Relaxed structures from a DFT study of the etch step (*Ge)(*GeH)2GeH + MeOH(g) → (*Ge)(*GeH)2Ge(OCH3) + H2(g) (MeOH replacing H) on Ge(110), with one H on each top Ge atom

They can include metastable forms, forms that only their symmetry keeps from distorting, and reference structures, such as a clean host or a free molecule. Many lattices were held, and may come from another functional. Learned potentials proposed many of the starting structures, and made any amorphous part.

A slab (1 C, 60 Ge, 28 H and 1 O atoms), relaxed in r2SCAN+rVV10 with the first 24 atoms held:
90
Lattice="11.9997 0 0 0 11.3135 0 0 0 27.5" pbc="T T F"
H 2 0.518 6
H 6 0.518 6
H 10 0.518 6
H 0 3.724 6
H 4 3.724 6
H 8 3.724 6
H 2 6.175 6
H 6 6.175 6
H 10 6.175 6
H 0 9.381 6
H 4 9.381 6
H 8 9.381 6
Ge 2 1.414 7.253
Ge 6 1.414 7.253
Ge 10 1.414 7.253
Ge 0 2.828 7.253
Ge 4 2.828 7.253
Ge 8 2.828 7.253
Ge 2 7.071 7.253
Ge 6 7.071 7.253
Ge 10 7.071 7.253
Ge 0 8.485 7.253
Ge 4 8.485 7.253
Ge 8 8.485 7.253
Ge 2 0 9.238
Ge 6 -0.001 9.235
Ge 10 0 9.237
Ge 0.002 4.244 9.236
Ge 4.002 4.246 9.236
Ge 8.002 4.245 9.236
Ge 2.002 5.657 9.238
Ge 6.002 5.658 9.238
Ge 10.002 5.657 9.239
Ge -0.001 9.9 9.236
Ge 4 9.901 9.235
Ge 8.001 9.9 9.236
Ge 2.001 1.411 11.235
Ge 6.003 1.412 11.229
Ge 10 1.411 11.232
Ge 0 2.828 11.23
Ge 4.002 2.829 11.231
Ge 8.002 2.831 11.231
Ge 2.002 7.066 11.236
Ge 6.003 7.065 11.238
Ge 10.001 7.064 11.24
Ge 0.001 8.484 11.232
Ge 4.003 8.484 11.23
Ge 8.003 8.484 11.232
Ge 10.004 0.007 13.234
Ge 4.001 4.237 13.234
Ge 8 4.22 13.247
Ge 11.997 4.234 13.235
Ge 6.007 5.648 13.236
Ge 9.994 5.648 13.239
Ge 1.998 5.65 13.233
Ge 0.001 9.896 13.231
Ge 4.002 9.892 13.232
Ge 8.007 9.899 13.228
Ge 2.002 11.31 13.233
Ge 6.003 11.307 13.221
Ge 1.996 1.42 15.217
Ge 5.998 1.419 15.194
Ge 10.003 1.414 15.229
Ge 3.998 2.804 15.211
Ge 8.004 2.797 15.24
Ge 11.996 2.808 15.216
Ge 2.002 7.078 15.212
Ge 6.005 7.08 15.213
Ge 10.003 7.081 15.217
Ge 0.004 8.468 15.21
Ge 4.003 8.464 15.211
Ge 8.004 8.471 15.207
H 5.957 0.476 16.422
H 2.004 0.515 16.475
H 10.024 0.486 16.465
H 0.003 3.717 16.471
H 4.015 3.704 16.474
H 7.983 3.734 16.468
H 2.002 6.175 16.472
H 6.009 6.18 16.474
H 9.997 6.182 16.478
H 0.005 9.372 16.469
H 4.003 9.369 16.469
H 8 9.378 16.467
H 7.569 0.567 17.841
O 7.964 1.351 18.238
H 6.163 2.427 18.153
C 6.929 2.095 18.868
H 7.396 2.978 19.305
H 6.442 1.523 19.667

A slab (1 C, 60 Ge, 28 H and 1 O atoms), relaxed in r2SCAN+rVV10 with the first 24 atoms held:
90
Lattice="11.9997 0 0 0 11.3135 0 0 0 27.5" pbc="T T F"
H 2 0.518 6
H 6 0.518 6
H 10 0.518 6
H 0 3.724 6
H 4 3.724 6
H 8 3.724 6
H 2 6.175 6
H 6 6.175 6
H 10 6.175 6
H 0 9.381 6
H 4 9.381 6
H 8 9.381 6
Ge 2 1.414 7.253
Ge 6 1.414 7.253
Ge 10 1.414 7.253
Ge 0 2.828 7.253
Ge 4 2.828 7.253
Ge 8 2.828 7.253
Ge 2 7.071 7.253
Ge 6 7.071 7.253
Ge 10 7.071 7.253
Ge 0 8.485 7.253
Ge 4 8.485 7.253
Ge 8 8.485 7.253
Ge 2 0.002 9.238
Ge 9.999 0 9.238
Ge 0 4.243 9.236
Ge 4 4.247 9.236
Ge 8.001 4.244 9.237
Ge 1.998 5.657 9.238
Ge 6.001 5.657 9.239
Ge 10.001 5.657 9.238
Ge 0 9.902 9.236
Ge 3.997 9.899 9.237
Ge 8.001 9.898 9.238
Ge 5.999 11.308 9.229
Ge 1.997 1.412 11.235
Ge 5.995 1.412 11.215
Ge 9.998 1.409 11.236
Ge 3.997 2.831 11.232
Ge 7.997 2.827 11.232
Ge 11.996 2.829 11.233
Ge 1.992 7.064 11.234
Ge 5.995 7.066 11.237
Ge 9.996 7.063 11.238
Ge 3.992 8.48 11.231
Ge 7.998 8.481 11.235
Ge 11.994 8.486 11.232
Ge 3.996 4.239 13.237
Ge 7.99 4.237 13.234
Ge 11.993 4.237 13.234
Ge 1.993 5.653 13.234
Ge 5.995 5.661 13.243
Ge 9.993 5.653 13.24
Ge 3.987 9.885 13.234
Ge 7.999 9.889 13.238
Ge 11.995 9.891 13.237
Ge 1.995 11.31 13.231
Ge 5.99 11.289 13.189
Ge 9.995 11.309 13.234
Ge 5.99 1.415 15.141
Ge 1.989 1.417 15.215
Ge 9.998 1.419 15.217
Ge 3.983 2.809 15.221
Ge 7.999 2.807 15.218
Ge 11.995 2.809 15.214
Ge 2.002 7.08 15.213
Ge 5.997 7.092 15.223
Ge 9.99 7.081 15.217
Ge 3.995 8.477 15.225
Ge 7.997 8.479 15.228
Ge 11.997 8.46 15.215
O 5.992 0.202 16.485
H 1.982 0.51 16.469
H 9.999 0.511 16.473
H 3.99 3.716 16.477
H 7.988 3.719 16.471
H 11.996 3.712 16.473
H 1.996 6.171 16.468
H 5.996 6.177 16.474
H 9.996 6.172 16.473
H 0 9.367 16.472
H 3.982 9.385 16.475
H 8.016 9.382 16.483
C 6.307 0.671 17.787
H 7.328 1.077 17.836
H 5.607 1.446 18.129
H 3.444 10.706 18.499
H 6.241 11.134 18.471
H 3.079 10.858 19.131

A slab (1 C, 60 Ge, 28 H and 1 O atoms), relaxed in r2SCAN+rVV10 with the first 24 atoms held:
90
Lattice="11.9997 0 0 0 11.3135 0 0 0 27.5" pbc="T T F"
H 2 0.518 6
H 6 0.518 6
H 10 0.518 6
H 0 3.724 6
H 4 3.724 6
H 8 3.724 6
H 2 6.175 6
H 6 6.175 6
H 10 6.175 6
H 0 9.381 6
H 4 9.381 6
H 8 9.381 6
Ge 2 1.414 7.253
Ge 6 1.414 7.253
Ge 10 1.414 7.253
Ge 0 2.828 7.253
Ge 4 2.828 7.253
Ge 8 2.828 7.253
Ge 2 7.071 7.253
Ge 6 7.071 7.253
Ge 10 7.071 7.253
Ge 0 8.485 7.253
Ge 4 8.485 7.253
Ge 8 8.485 7.253
Ge 1.998 0.001 9.239
Ge 5.998 0.001 9.238
Ge 9.998 0 9.238
Ge 3.997 4.245 9.236
Ge 7.997 4.243 9.237
Ge 11.997 4.242 9.238
Ge 1.996 5.656 9.238
Ge 5.997 5.655 9.237
Ge 9.997 5.655 9.238
Ge 3.998 9.902 9.233
Ge 7.998 9.902 9.234
Ge 11.998 9.899 9.239
Ge 1.997 1.414 11.236
Ge 5.996 1.413 11.235
Ge 9.995 1.414 11.233
Ge 3.998 2.833 11.235
Ge 7.994 2.833 11.235
Ge 11.996 2.83 11.234
Ge 1.99 7.063 11.238
Ge 5.991 7.065 11.235
Ge 9.99 7.062 11.236
Ge 3.99 8.481 11.223
Ge 7.99 8.482 11.225
Ge 11.989 8.481 11.233
Ge 4.004 4.241 13.24
Ge 7.986 4.243 13.237
Ge 11.994 4.236 13.237
Ge 1.997 5.649 13.238
Ge 9.993 5.65 13.236
Ge 3.987 9.894 13.217
Ge 7.995 9.889 13.222
Ge 11.989 9.891 13.231
Ge 1.988 11.309 13.229
Ge 5.993 11.301 13.224
Ge 9.991 11.309 13.226
Ge 5.995 5.678 13.254
Ge 1.995 1.417 15.212
Ge 5.996 1.411 15.203
Ge 9.995 1.418 15.209
Ge 3.998 2.8 15.212
Ge 7.994 2.801 15.208
Ge 11.996 2.805 15.214
Ge 1.994 7.079 15.215
Ge 6.001 7.105 15.248
Ge 9.995 7.079 15.213
Ge 3.987 8.473 15.198
Ge 8.007 8.481 15.213
Ge 11.995 8.465 15.212
H 3.933 9.418 16.429
H 8.056 9.424 16.437
H 1.996 0.511 16.469
H 6 0.505 16.458
H 9.993 0.511 16.466
H 4.006 3.696 16.476
H 7.987 3.697 16.473
H 11.995 3.707 16.474
H 2.003 6.179 16.476
H 5.994 6.183 16.487
H 9.994 6.176 16.472
H 11.995 9.371 16.469
H 5.554 9.509 17.715
O 5.96 8.811 18.241
H 7.696 9.913 18.653
C 6.861 9.414 19.161
H 7.263 8.611 19.781
H 6.356 10.138 19.811

A slab (1 C, 60 Ge, 28 H and 1 O atoms), relaxed in r2SCAN+rVV10 with the first 24 atoms held:
90
Lattice="11.9997 0 0 0 11.3135 0 0 0 27.5" pbc="T T F"
H 2 0.518 6
H 6 0.518 6
H 10 0.518 6
H 0 3.724 6
H 4 3.724 6
H 8 3.724 6
H 2 6.175 6
H 6 6.175 6
H 10 6.175 6
H 0 9.381 6
H 4 9.381 6
H 8 9.381 6
Ge 2 1.414 7.253
Ge 6 1.414 7.253
Ge 10 1.414 7.253
Ge 0 2.828 7.253
Ge 4 2.828 7.253
Ge 8 2.828 7.253
Ge 2 7.071 7.253
Ge 6 7.071 7.253
Ge 10 7.071 7.253
Ge 0 8.485 7.253
Ge 4 8.485 7.253
Ge 8 8.485 7.253
Ge 2.002 0.001 9.238
Ge 6.001 -0.001 9.236
Ge 10.002 0.001 9.238
Ge -0.001 4.245 9.236
Ge 3.998 4.244 9.238
Ge 7.997 4.245 9.234
Ge 2 5.657 9.237
Ge 5.997 5.657 9.239
Ge 9.998 5.657 9.238
Ge 0.002 9.902 9.235
Ge 4.001 9.901 9.236
Ge 8.002 9.902 9.235
Ge 2 1.411 11.236
Ge 6 1.41 11.232
Ge 9.998 1.412 11.234
Ge -0.001 2.829 11.231
Ge 4 2.829 11.234
Ge 7.997 2.829 11.228
Ge 2.002 7.07 11.234
Ge 6.001 7.067 11.237
Ge 10 7.068 11.235
Ge 0 8.486 11.231
Ge 4.003 8.488 11.233
Ge 8 8.488 11.232
Ge 6.004 0.008 13.236
Ge 0.002 4.239 13.232
Ge 4.007 4.24 13.235
Ge 8.003 4.235 13.228
Ge 2.005 5.654 13.231
Ge 6.006 5.656 13.236
Ge 10.001 5.654 13.232
Ge 0.001 9.897 13.231
Ge 4.008 9.898 13.235
Ge 7.999 9.896 13.234
Ge 2.005 11.309 13.233
Ge 10 11.312 13.234
Ge 2.01 1.429 15.209
Ge 6.011 1.439 15.215
Ge 10.004 1.43 15.211
Ge 0.008 2.812 15.212
Ge 4.009 2.819 15.22
Ge 8.009 2.826 15.218
Ge 2.007 7.084 15.208
Ge 6.007 7.074 15.223
Ge 10.004 7.082 15.211
Ge 0.005 8.467 15.207
Ge 4.01 8.467 15.212
Ge 8.003 8.467 15.214
H 6.004 0.502 16.444
H 2.01 0.524 16.468
H 10.005 0.522 16.469
H 0.009 3.718 16.469
H 4.005 3.717 16.481
H 8.019 3.753 16.454
H 2.006 6.178 16.465
H 6.007 6.165 16.477
H 10.005 6.177 16.469
H 0.003 9.372 16.466
H 4.005 9.369 16.473
H 8.006 9.374 16.471
H 7.764 1.204 18.108
H 5.552 1.973 18.36
O 6.255 2.627 18.423
C 7.44 1.959 18.838
H 8.218 2.719 18.917
H 7.319 1.477 19.815

A slab (1 C, 60 Ge, 28 H and 1 O atoms), relaxed in r2SCAN+rVV10 with the first 24 atoms held:
90
Lattice="11.9997 0 0 0 11.3135 0 0 0 27.5" pbc="T T F"
H 2 0.518 6
H 6 0.518 6
H 10 0.518 6
H 0 3.724 6
H 4 3.724 6
H 8 3.724 6
H 2 6.175 6
H 6 6.175 6
H 10 6.175 6
H 0 9.381 6
H 4 9.381 6
H 8 9.381 6
Ge 2 1.414 7.253
Ge 6 1.414 7.253
Ge 10 1.414 7.253
Ge 0 2.828 7.253
Ge 4 2.828 7.253
Ge 8 2.828 7.253
Ge 2 7.071 7.253
Ge 6 7.071 7.253
Ge 10 7.071 7.253
Ge 0 8.485 7.253
Ge 4 8.485 7.253
Ge 8 8.485 7.253
Ge 2.002 -0.001 9.237
Ge 6.001 -0.001 9.236
Ge 10.003 0 9.238
Ge 3.998 4.246 9.236
Ge 7.998 4.247 9.234
Ge 11.998 4.245 9.235
Ge 1.998 5.657 9.239
Ge 5.997 5.658 9.238
Ge 9.999 5.658 9.238
Ge 0.003 9.9 9.237
Ge 4.002 9.899 9.237
Ge 8.002 9.901 9.235
Ge 1.999 1.412 11.23
Ge 5.998 1.414 11.227
Ge 9.999 1.412 11.235
Ge -0.001 2.83 11.23
Ge 3.998 2.832 11.233
Ge 7.999 2.831 11.228
Ge 1.998 7.061 11.241
Ge 5.997 7.062 11.24
Ge 9.997 7.066 11.236
Ge 3.997 8.48 11.23
Ge 7.997 8.482 11.23
Ge 11.999 8.482 11.232
Ge 1.993 0.005 13.229
Ge 7.998 4.236 13.233
Ge 11.998 4.235 13.236
Ge 2.003 5.647 13.241
Ge 5.992 5.646 13.238
Ge 9.999 5.653 13.235
Ge 3.991 9.897 13.224
Ge 7.995 9.893 13.229
Ge 11.996 9.895 13.231
Ge 5.994 11.309 13.217
Ge 9.995 11.311 13.232
Ge 3.998 4.218 13.252
Ge 1.993 1.41 15.223
Ge 6.001 1.416 15.194
Ge 10 1.42 15.215
Ge 0.001 2.806 15.215
Ge 3.993 2.791 15.245
Ge 7.999 2.803 15.208
Ge 1.998 7.084 15.217
Ge 5.998 7.081 15.213
Ge 10 7.081 15.214
Ge -0.001 8.471 15.214
Ge 3.999 8.472 15.205
Ge 7.999 8.467 15.211
H 6.042 0.471 16.42
H 1.959 0.476 16.454
H 9.995 0.513 16.471
H 4.013 3.723 16.478
H 7.981 3.702 16.472
H 11.997 3.713 16.471
H 2.004 6.185 16.479
H 5.992 6.181 16.475
H 9.997 6.177 16.472
H 4.002 9.382 16.465
H 7.997 9.372 16.469
H 11.998 9.375 16.472
H 4.33 0.509 17.8
O 3.945 1.288 18.216
H 5.769 2.323 18.216
C 4.981 1.978 18.9
H 4.523 2.852 19.365
H 5.437 1.361 19.684

A slab (1 C, 60 Ge, 28 H and 1 O atoms), relaxed in r2SCAN+rVV10 with the first 24 atoms held:
90
Lattice="11.9997 0 0 0 11.3135 0 0 0 27.5" pbc="T T F"
H 2 0.518 6
H 6 0.518 6
H 10 0.518 6
H 0 3.724 6
H 4 3.724 6
H 8 3.724 6
H 2 6.175 6
H 6 6.175 6
H 10 6.175 6
H 0 9.381 6
H 4 9.381 6
H 8 9.381 6
Ge 2 1.414 7.253
Ge 6 1.414 7.253
Ge 10 1.414 7.253
Ge 0 2.828 7.253
Ge 4 2.828 7.253
Ge 8 2.828 7.253
Ge 2 7.071 7.253
Ge 6 7.071 7.253
Ge 10 7.071 7.253
Ge 0 8.485 7.253
Ge 4 8.485 7.253
Ge 8 8.485 7.253
Ge 2.002 -0.001 9.239
Ge 6.002 0 9.238
Ge 10.003 -0.001 9.238
Ge 0 4.244 9.237
Ge 3.998 4.243 9.236
Ge 7.999 4.245 9.235
Ge 2 5.658 9.239
Ge 5.998 5.656 9.236
Ge 10 5.657 9.237
Ge 0.003 9.898 9.238
Ge 4.002 9.9 9.236
Ge 8.002 9.9 9.237
Ge 2.002 1.41 11.236
Ge 6 1.41 11.235
Ge 10.001 1.411 11.234
Ge 0.002 2.829 11.233
Ge 4.001 2.829 11.232
Ge 8 2.827 11.227
Ge 2.001 7.067 11.239
Ge 5.999 7.066 11.233
Ge 10 7.067 11.236
Ge 0.001 8.485 11.235
Ge 4.001 8.487 11.233
Ge 7.999 8.485 11.232
Ge 2.001 0.001 13.236
Ge 5.998 0.013 13.243
Ge 0.004 4.234 13.236
Ge 4.001 4.229 13.237
Ge 8 4.235 13.229
Ge 5.998 5.649 13.229
Ge 10.002 5.649 13.231
Ge 2.005 5.652 13.237
Ge 0 9.897 13.234
Ge 4.003 9.902 13.23
Ge 7.993 9.899 13.23
Ge 9.997 11.309 13.23
Ge 2.007 1.424 15.22
Ge 5.997 1.43 15.235
Ge 10 1.421 15.209
Ge 0.003 2.804 15.213
Ge 4.002 2.817 15.229
Ge 8 2.808 15.209
Ge 2.005 7.083 15.215
Ge 6 7.082 15.205
Ge 10.003 7.079 15.208
Ge 0.003 8.467 15.211
Ge 4.003 8.475 15.209
Ge 8.002 8.466 15.205
H 2.002 0.516 16.475
H 6.009 0.486 16.452
H 9.995 0.516 16.468
H 3.974 3.748 16.461
H 8.03 3.729 16.455
H 11.995 3.71 16.471
H 2.006 6.182 16.476
H 5.999 6.176 16.463
H 9.998 6.177 16.469
H 4.004 9.381 16.466
H 8.002 9.366 16.467
H 11.998 9.37 16.471
O 5.876 2.643 18.257
H 6.644 2.117 18.499
H 6.904 4.454 18.503
H 5.131 4.502 18.556
C 6.008 3.927 18.855
H 6.03 3.868 19.95

A slab (1 C, 60 Ge, 26 H and 1 O atoms), relaxed in r2SCAN+rVV10 with the first 24 atoms held:
88
Lattice="11.9997 0 0 0 11.3135 0 0 0 27.5" pbc="T T F"
H 2 0.518 6
H 6 0.518 6
H 10 0.518 6
H 0 3.724 6
H 4 3.724 6
H 8 3.724 6
H 2 6.175 6
H 6 6.175 6
H 10 6.175 6
H 0 9.381 6
H 4 9.381 6
H 8 9.381 6
Ge 2 1.414 7.253
Ge 6 1.414 7.253
Ge 10 1.414 7.253
Ge 0 2.828 7.253
Ge 4 2.828 7.253
Ge 8 2.828 7.253
Ge 2 7.071 7.253
Ge 6 7.071 7.253
Ge 10 7.071 7.253
Ge 0 8.485 7.253
Ge 4 8.485 7.253
Ge 8 8.485 7.253
Ge 2 0.001 9.239
Ge 10 0.001 9.239
Ge 3.996 4.245 9.237
Ge 7.997 4.245 9.236
Ge 11.997 4.243 9.237
Ge 1.996 5.658 9.238
Ge 5.997 5.658 9.24
Ge 9.998 5.657 9.237
Ge 0 9.901 9.238
Ge 3.998 9.898 9.238
Ge 8.003 9.898 9.239
Ge 6.001 11.307 9.226
Ge 2.001 1.411 11.238
Ge 6.001 1.412 11.211
Ge 9.998 1.411 11.238
Ge 0 2.827 11.233
Ge 4.001 2.83 11.233
Ge 7.999 2.831 11.232
Ge 1.998 7.068 11.235
Ge 6 7.069 11.24
Ge 10.001 7.066 11.233
Ge 3.998 8.485 11.237
Ge 8.003 8.485 11.238
Ge 11.998 8.488 11.235
Ge 9.999 0.002 13.241
Ge -0.001 4.235 13.234
Ge 4.002 4.241 13.236
Ge 7.997 4.241 13.236
Ge 1.998 5.653 13.233
Ge 6 5.664 13.245
Ge 10.001 5.653 13.231
Ge 3.996 9.891 13.241
Ge 8.006 9.89 13.243
Ge 11.998 9.894 13.24
Ge 2 11.31 13.236
Ge 6.002 11.294 13.188
Ge 5.999 1.422 15.137
Ge 1.992 1.422 15.219
Ge 10 1.425 15.225
Ge 3.989 2.812 15.221
Ge 8.007 2.818 15.225
Ge 11.997 2.815 15.22
Ge 2.002 7.078 15.212
Ge 5.998 7.092 15.228
Ge 9.992 7.077 15.211
Ge 3.995 8.475 15.229
Ge 8 8.476 15.233
Ge 11.997 8.458 15.214
O 6.002 0.182 16.455
H 1.994 0.516 16.477
H 10.004 0.518 16.482
H 0.003 3.721 16.476
H 4.003 3.719 16.478
H 8.003 3.732 16.477
H 1.997 6.166 16.466
H 5.998 6.178 16.48
H 10.003 6.163 16.463
H 3.973 9.376 16.485
H 8.024 9.377 16.489
H 11.998 9.363 16.472
C 5.866 0.631 17.794
H 4.873 1.065 17.978
H 6.627 1.379 18.056
H 5.996 11.078 18.449

A slab (1 C, 60 Ge, 26 H and 1 O atoms), relaxed in r2SCAN+rVV10 with the first 24 atoms held:
88
Lattice="11.9997 0 0 0 11.3135 0 0 0 27.5" pbc="T T F"
H 2 0.518 6
H 6 0.518 6
H 10 0.518 6
H 0 3.724 6
H 4 3.724 6
H 8 3.724 6
H 2 6.175 6
H 6 6.175 6
H 10 6.175 6
H 0 9.381 6
H 4 9.381 6
H 8 9.381 6
Ge 2 1.414 7.253
Ge 6 1.414 7.253
Ge 10 1.414 7.253
Ge 0 2.828 7.253
Ge 4 2.828 7.253
Ge 8 2.828 7.253
Ge 2 7.071 7.253
Ge 6 7.071 7.253
Ge 10 7.071 7.253
Ge 0 8.485 7.253
Ge 4 8.485 7.253
Ge 8 8.485 7.253
Ge 2.001 0.001 9.239
Ge 10 0 9.238
Ge 3.997 4.245 9.237
Ge 7.999 4.245 9.236
Ge 11.998 4.244 9.236
Ge 1.997 5.658 9.238
Ge 5.998 5.658 9.239
Ge 9.999 5.657 9.238
Ge 0.001 9.902 9.237
Ge 3.999 9.898 9.239
Ge 8.002 9.899 9.237
Ge 6 11.308 9.229
Ge 2.001 1.411 11.237
Ge 6 1.412 11.217
Ge 10 1.41 11.236
Ge 0 2.828 11.232
Ge 4.001 2.83 11.233
Ge 7.999 2.829 11.231
Ge 1.998 7.067 11.235
Ge 5.999 7.068 11.238
Ge 10.002 7.067 11.234
Ge -0.001 8.488 11.233
Ge 3.997 8.484 11.236
Ge 8.002 8.484 11.234
Ge 4.001 4.242 13.234
Ge 7.999 4.241 13.233
Ge 11.998 4.234 13.234
Ge 1.996 5.653 13.233
Ge 6 5.662 13.243
Ge 10.002 5.655 13.232
Ge 0 9.894 13.238
Ge 3.995 9.89 13.241
Ge 8.005 9.889 13.239
Ge 2 11.311 13.235
Ge 6.001 11.294 13.197
Ge 9.999 11.312 13.235
Ge 5.996 1.426 15.146
Ge 1.993 1.423 15.218
Ge 9.997 1.421 15.219
Ge 3.987 2.818 15.22
Ge 8.007 2.819 15.221
Ge 11.994 2.809 15.216
Ge 2.004 7.076 15.212
Ge 6.002 7.092 15.224
Ge 9.996 7.079 15.212
Ge 0.001 8.458 15.212
Ge 3.997 8.473 15.227
Ge 8.003 8.477 15.228
O 5.994 0.217 16.493
H 1.996 0.517 16.475
H 10 0.515 16.476
H 3.993 3.727 16.475
H 8.01 3.732 16.473
H 11.996 3.716 16.473
H 1.996 6.165 16.465
H 6.002 6.179 16.477
H 10.004 6.166 16.465
H 0.004 9.364 16.47
H 3.976 9.376 16.482
H 8.019 9.383 16.481
C 5.787 0.704 17.808
H 4.77 1.098 17.939
H 6.503 1.495 18.074
H 5.925 11.181 18.499

A slab (1 C, 60 Ge, 26 H and 1 O atoms), relaxed in r2SCAN+rVV10 with the first 24 atoms held:
88
Lattice="11.9997 0 0 0 11.3135 0 0 0 27.5" pbc="T T F"
H 2 0.518 6
H 6 0.518 6
H 10 0.518 6
H 0 3.724 6
H 4 3.724 6
H 8 3.724 6
H 2 6.175 6
H 6 6.175 6
H 10 6.175 6
H 0 9.381 6
H 4 9.381 6
H 8 9.381 6
Ge 2 1.414 7.253
Ge 6 1.414 7.253
Ge 10 1.414 7.253
Ge 0 2.828 7.253
Ge 4 2.828 7.253
Ge 8 2.828 7.253
Ge 2 7.071 7.253
Ge 6 7.071 7.253
Ge 10 7.071 7.253
Ge 0 8.485 7.253
Ge 4 8.485 7.253
Ge 8 8.485 7.253
Ge 2.001 -0.001 9.239
Ge 10 0 9.239
Ge 3.996 4.244 9.238
Ge 7.996 4.243 9.237
Ge 11.997 4.244 9.235
Ge 1.997 5.657 9.237
Ge 5.997 5.657 9.239
Ge 9.997 5.656 9.238
Ge 0 9.9 9.237
Ge 3.999 9.896 9.24
Ge 8.002 9.898 9.239
Ge 6 11.308 9.23
Ge 2.001 1.41 11.239
Ge 6.001 1.411 11.219
Ge 10.001 1.411 11.237
Ge 0.001 2.829 11.232
Ge 4.001 2.828 11.235
Ge 8 2.828 11.233
Ge 1.998 7.066 11.235
Ge 6 7.068 11.239
Ge 10.002 7.065 11.236
Ge 0 8.487 11.235
Ge 3.997 8.485 11.241
Ge 8.003 8.484 11.238
Ge 2 0.001 13.242
Ge 9.999 0.002 13.238
Ge 0 4.236 13.235
Ge 4.001 4.241 13.237
Ge 7.998 4.239 13.235
Ge 1.998 5.654 13.233
Ge 6.001 5.661 13.242
Ge 10.002 5.653 13.235
Ge 0 9.897 13.239
Ge 3.995 9.891 13.244
Ge 8.006 9.89 13.242
Ge 6 11.292 13.198
Ge 6 1.42 15.15
Ge 1.996 1.426 15.225
Ge 10.002 1.425 15.223
Ge -0.001 2.815 15.22
Ge 3.992 2.817 15.224
Ge 8.008 2.817 15.224
Ge 2.007 7.081 15.212
Ge 6.004 7.089 15.223
Ge 9.998 7.08 15.214
Ge 0.003 8.461 15.213
Ge 4.003 8.475 15.23
Ge 8.004 8.476 15.23
O 5.999 0.197 16.483
H 1.994 0.519 16.482
H 10.003 0.518 16.48
H -0.001 3.723 16.475
H 3.998 3.733 16.475
H 8.004 3.734 16.474
H 1.998 6.169 16.466
H 6.003 6.175 16.475
H 10.007 6.169 16.469
H 0.004 9.366 16.471
H 3.983 9.375 16.487
H 8.021 9.377 16.486
C 5.971 0.68 17.816
H 5.07 1.276 18.017
H 6.853 1.295 18.047
H 5.969 11.128 18.484

A slab (1 C, 60 Ge, 26 H and 1 O atoms), relaxed in r2SCAN+rVV10 with the first 24 atoms held:
88
Lattice="11.9997 0 0 0 11.3135 0 0 0 27.5" pbc="T T F"
H 2 0.518 6
H 6 0.518 6
H 10 0.518 6
H 0 3.724 6
H 4 3.724 6
H 8 3.724 6
H 2 6.175 6
H 6 6.175 6
H 10 6.175 6
H 0 9.381 6
H 4 9.381 6
H 8 9.381 6
Ge 2 1.414 7.253
Ge 6 1.414 7.253
Ge 10 1.414 7.253
Ge 0 2.828 7.253
Ge 4 2.828 7.253
Ge 8 2.828 7.253
Ge 2 7.071 7.253
Ge 6 7.071 7.253
Ge 10 7.071 7.253
Ge 0 8.485 7.253
Ge 4 8.485 7.253
Ge 8 8.485 7.253
Ge 2.003 0.001 9.239
Ge 10.001 0 9.238
Ge 3.996 4.244 9.238
Ge 7.998 4.246 9.236
Ge 11.997 4.244 9.235
Ge 1.997 5.658 9.238
Ge 5.996 5.657 9.239
Ge 9.999 5.657 9.237
Ge 0.002 9.902 9.236
Ge 4 9.897 9.238
Ge 8.004 9.898 9.238
Ge 6.002 11.307 9.227
Ge 2.002 1.411 11.237
Ge 6 1.411 11.212
Ge 10 1.41 11.237
Ge 0 2.828 11.231
Ge 4.001 2.829 11.235
Ge 8 2.829 11.23
Ge 1.999 7.065 11.235
Ge 6.001 7.068 11.238
Ge 10.003 7.066 11.234
Ge 0.001 8.488 11.234
Ge 3.999 8.483 11.237
Ge 8.004 8.484 11.237
Ge 9.999 -0.001 13.237
Ge 4.002 4.241 13.238
Ge 7.997 4.239 13.232
Ge 11.998 4.234 13.234
Ge 1.996 5.652 13.234
Ge 6 5.662 13.243
Ge 9.999 5.653 13.232
Ge 0 9.894 13.239
Ge 3.995 9.889 13.24
Ge 8.003 9.891 13.241
Ge 2.001 11.312 13.236
Ge 5.998 11.295 13.191
Ge 6.004 1.422 15.143
Ge 2.001 1.421 15.221
Ge 10.007 1.422 15.221
Ge 0.005 2.81 15.217
Ge 3.994 2.815 15.223
Ge 8.013 2.816 15.221
Ge 2.005 7.077 15.212
Ge 5.999 7.094 15.222
Ge 9.995 7.077 15.21
Ge 0 8.457 15.211
Ge 3.996 8.477 15.229
Ge 8.003 8.475 15.228
O 6.005 0.19 16.468
H 1.994 0.513 16.476
H 10.003 0.514 16.477
H 0.003 3.719 16.472
H 3.999 3.726 16.477
H 8.003 3.731 16.472
H 1.998 6.167 16.466
H 5.998 6.181 16.475
H 10.004 6.165 16.463
H 3.977 9.38 16.483
H 8.027 9.375 16.484
H 11.998 9.361 16.469
C 6.265 0.639 17.788
H 7.279 1.053 17.884
H 5.546 1.403 18.113
H 6.179 11.091 18.455
